Relaxed structures from a DFT study of CH3OH adsorbed on Pt(111)

They can include metastable forms and reference structures, such as a clean host or a free molecule. Learned potentials proposed many of the starting structures, and made any amorphous part.

A slab (CH4OPt76), relaxed in rev-vdW-DF2 with the first 38 atoms held:
82
Lattice="12.1874 0 0 -6.0937 10.5546 0 0 0 25" pbc="T T F"
Pt 0 0 6
Pt 4.811 0.555 6
Pt 9.622 1.111 6
Pt 2.245 1.667 6
Pt 7.056 2.222 6
Pt -0.321 2.777 6
Pt 4.49 3.333 6
Pt 9.301 3.889 6
Pt 1.924 4.444 6
Pt 6.735 5 6
Pt -0.641 5.555 6
Pt 4.169 6.111 6
Pt -3.207 6.666 6
Pt 1.604 7.222 6
Pt 6.414 7.777 6
Pt -0.962 8.333 6
Pt 3.849 8.888 6
Pt -3.528 9.444 6
Pt 1.283 9.999 6
Pt 3.207 0.37 8.283
Pt 8.018 0.926 8.283
Pt 0.641 1.481 8.283
Pt 5.452 2.037 8.283
Pt 10.263 2.592 8.283
Pt 2.886 3.148 8.283
Pt 7.697 3.703 8.283
Pt 0.321 4.259 8.283
Pt 5.132 4.814 8.283
Pt -2.245 5.37 8.283
Pt 2.566 5.925 8.283
Pt 7.377 6.481 8.283
Pt 0 7.036 8.283
Pt 4.811 7.592 8.283
Pt -2.566 8.147 8.283
Pt 2.245 8.703 8.283
Pt -5.132 9.258 8.283
Pt -0.321 9.814 8.283
Pt 4.49 10.369 8.283
Pt 1.606 0.188 10.543
Pt 6.417 0.741 10.544
Pt 11.227 1.294 10.537
Pt 3.852 1.854 10.543
Pt 8.664 2.403 10.538
Pt 1.287 2.963 10.543
Pt 6.1 3.518 10.543
Pt 3.534 4.632 10.537
Pt 8.344 5.183 10.543
Pt 5.782 6.296 10.543
Pt 3.215 7.405 10.538
Pt -4.164 7.965 10.537
Pt 0.647 8.521 10.542
Pt 5.458 9.073 10.542
Pt -1.924 9.631 10.537
Pt 2.891 10.182 10.544
Pt -1.277 4.077 10.556
Pt 0.957 5.741 10.562
Pt -1.592 6.844 10.561
Pt 0.012 0.011 12.838
Pt 4.823 0.575 12.838
Pt 9.634 1.125 12.839
Pt 2.259 1.677 12.84
Pt 7.066 2.236 12.838
Pt -0.304 2.771 12.831
Pt 4.506 3.345 12.837
Pt 9.298 3.891 12.832
Pt 1.956 4.448 12.828
Pt 6.743 5.013 12.842
Pt 4.184 6.125 12.837
Pt -3.218 6.686 12.827
Pt 1.632 7.252 12.83
Pt 6.423 7.794 12.839
Pt -0.95 8.373 12.828
Pt 3.866 8.903 12.838
Pt -3.517 9.459 12.837
Pt 1.298 10.019 12.842
Pt -0.624 5.58 12.88
O -0.634 5.399 15.181
H -1.041 4.513 15.266
H -2.453 6.386 15.602
H -0.94 7.332 15.78
C -1.407 6.356 15.947
H -1.355 6.086 17.012

A slab (CH4OPt76), relaxed in rev-vdW-DF2 with the first 38 atoms held:
82
Lattice="12.1874 0 0 -6.0937 10.5546 0 0 0 25" pbc="T T F"
Pt 0 0 6
Pt 4.811 0.555 6
Pt 9.622 1.111 6
Pt 2.245 1.667 6
Pt 7.056 2.222 6
Pt -0.321 2.777 6
Pt 4.49 3.333 6
Pt 9.301 3.889 6
Pt 1.924 4.444 6
Pt 6.735 5 6
Pt -0.641 5.555 6
Pt 4.169 6.111 6
Pt -3.207 6.666 6
Pt 1.604 7.222 6
Pt 6.414 7.777 6
Pt -0.962 8.333 6
Pt 3.849 8.888 6
Pt -3.528 9.444 6
Pt 1.283 9.999 6
Pt 3.207 0.37 8.283
Pt 8.018 0.926 8.283
Pt 0.641 1.481 8.283
Pt 5.452 2.037 8.283
Pt 10.263 2.592 8.283
Pt 2.886 3.148 8.283
Pt 7.697 3.703 8.283
Pt 0.321 4.259 8.283
Pt 5.132 4.814 8.283
Pt -2.245 5.37 8.283
Pt 2.566 5.925 8.283
Pt 7.377 6.481 8.283
Pt 0 7.036 8.283
Pt 4.811 7.592 8.283
Pt -2.566 8.147 8.283
Pt 2.245 8.703 8.283
Pt -5.132 9.258 8.283
Pt -0.321 9.814 8.283
Pt 4.49 10.369 8.283
Pt 1.608 0.184 10.544
Pt 6.418 0.737 10.537
Pt 11.23 1.298 10.542
Pt 3.855 1.846 10.537
Pt 8.665 2.406 10.542
Pt 1.291 2.962 10.543
Pt -1.276 4.075 10.538
Pt 3.533 4.628 10.544
Pt 0.971 5.739 10.543
Pt -1.595 6.847 10.537
Pt 3.214 7.407 10.538
Pt -4.163 7.963 10.542
Pt 0.649 8.515 10.542
Pt 5.454 9.075 10.536
Pt -1.919 9.624 10.544
Pt 2.891 10.185 10.543
Pt 6.101 3.522 10.556
Pt 8.332 5.183 10.564
Pt 5.783 6.289 10.559
Pt 0.014 0.015 12.838
Pt 4.824 0.566 12.837
Pt 9.639 1.117 12.839
Pt 2.257 1.677 12.837
Pt 7.075 2.212 12.826
Pt -0.302 2.786 12.837
Pt 4.487 3.334 12.831
Pt 9.336 3.888 12.832
Pt 1.934 4.455 12.843
Pt -0.623 5.566 12.839
Pt 4.163 6.125 12.834
Pt -3.175 6.692 12.829
Pt 1.616 7.234 12.839
Pt 6.427 7.811 12.825
Pt -0.943 8.344 12.838
Pt 3.862 8.898 12.838
Pt -3.511 9.459 12.841
Pt 1.297 10.005 12.837
Pt 6.761 5.014 12.881
O 6.614 4.892 15.183
H 5.657 4.702 15.267
H 6.362 6.947 15.607
H 8.007 6.257 15.805
C 6.937 6.075 15.957
H 6.733 5.873 17.019
